Relaxed crystal structures

CrZr6I12 (R-3), relaxed in r2SCAN+rVV10:
{"group": "R-3", "cell": {"a": 14.855, "c": 10.135}, "sites": [["Cr", "3a", 0, 0, 0], ["Zr", "18f", 0.0434, 0.151, 0.8579], ["I", "18f", 0.0241, 0.5874, 0.6652], ["I", "18f", 0.0516, 0.1789, 0.3289]]}

Zr6CCl12 (R-3), relaxed in r2SCAN+rVV10:
{"group": "R-3", "cell": {"a": 12.984, "c": 8.798}, "sites": [["C", "3a", 0, 0, 0], ["Zr", "18f", 0.0423, 0.1547, 0.8519], ["Cl", "18f", 0.0211, 0.5849, 0.6632], ["Cl", "18f", 0.0496, 0.1794, 0.3299]]}

Hf6CCl12 (R-3), relaxed in r2SCAN+rVV10:
{"group": "R-3", "cell": {"a": 12.83, "c": 8.73}, "sites": [["C", "3a", 0, 0, 0], ["Hf", "18f", 0.0422, 0.1539, 0.854], ["Cl", "18f", 0.0208, 0.5844, 0.6629], ["Cl", "18f", 0.0496, 0.1786, 0.3288]]}

Ti6CCl12 (R-3), relaxed in r2SCAN+rVV10:
{"group": "R-3", "cell": {"a": 12.371, "c": 8.521}, "sites": [["C", "3a", 0, 0, 0], ["Ti", "18f", 0.0425, 0.1517, 0.8568], ["Cl", "18f", 0.0258, 0.5855, 0.6631], ["Cl", "18f", 0.0502, 0.1758, 0.3225]]}

Ca6MoH12 (R-3), relaxed in r2SCAN+rVV10:
{"group": "R-3", "cell": {"a": 9.528, "c": 9.204}, "sites": [["Mo", "3a", 0, 0, 0], ["Ca", "18f", 0.1341, 0.4125, 0.0028], ["H", "18f", 0.1915, 0.0426, 0.0955], ["H", "18f", 0.1474, 0.4353, 0.2524]]}

Mg6MoH12 (R-3), relaxed in r2SCAN+rVV10:
{"group": "R-3", "cell": {"a": 8.293, "c": 8.618}, "sites": [["Mo", "3a", 0, 0, 0], ["Mg", "18f", 0.1343, 0.4167, -0.0057], ["H", "18f", 0.2066, 0.035, 0.1049], ["H", "18f", 0.1545, 0.4475, 0.263]]}

Ca6MoH12 (R-3), relaxed in r2SCAN+rVV10:
{"group": "R-3", "cell": {"a": 14.929, "c": 3.7}, "sites": [["Mo", "3a", 0, 0, 0], ["Ca", "18f", 0.2166, 0.0406, 0.2664], ["H", "18f", 0.0833, 0.1303, 0.2191], ["H", "18f", 0.2783, 0.2164, 0.2327]]}

Ca6WH12 (R-3), relaxed in r2SCAN+rVV10:
{"group": "R-3", "cell": {"a": 9.514, "c": 9.163}, "sites": [["W", "3a", 0, 0, 0], ["Ca", "18f", 0.1357, 0.4149, 0.0016], ["H", "18f", 0.1905, 0.0417, 0.0929], ["H", "18f", 0.1467, 0.4344, 0.2514]]}

Hf6CBr12 (R-3), relaxed in r2SCAN+rVV10:
{"group": "R-3", "cell": {"a": 13.464, "c": 9.26}, "sites": [["C", "3a", 0, 0, 0], ["Hf", "18f", 0.042, 0.1488, 0.8628], ["Br", "18f", 0.0207, 0.5849, 0.6648], ["Br", "18f", 0.0508, 0.1779, 0.3258]]}

Hf6SiBr12 (R-3), relaxed in r2SCAN+rVV10:
{"group": "R-3", "cell": {"a": 13.63, "c": 9.371}, "sites": [["Si", "3a", 0, 0, 0], ["Hf", "18f", 0.0443, 0.1547, 0.84], ["Br", "18f", 0.0241, 0.5873, 0.6588], ["Br", "18f", 0.053, 0.1845, 0.3344]]}
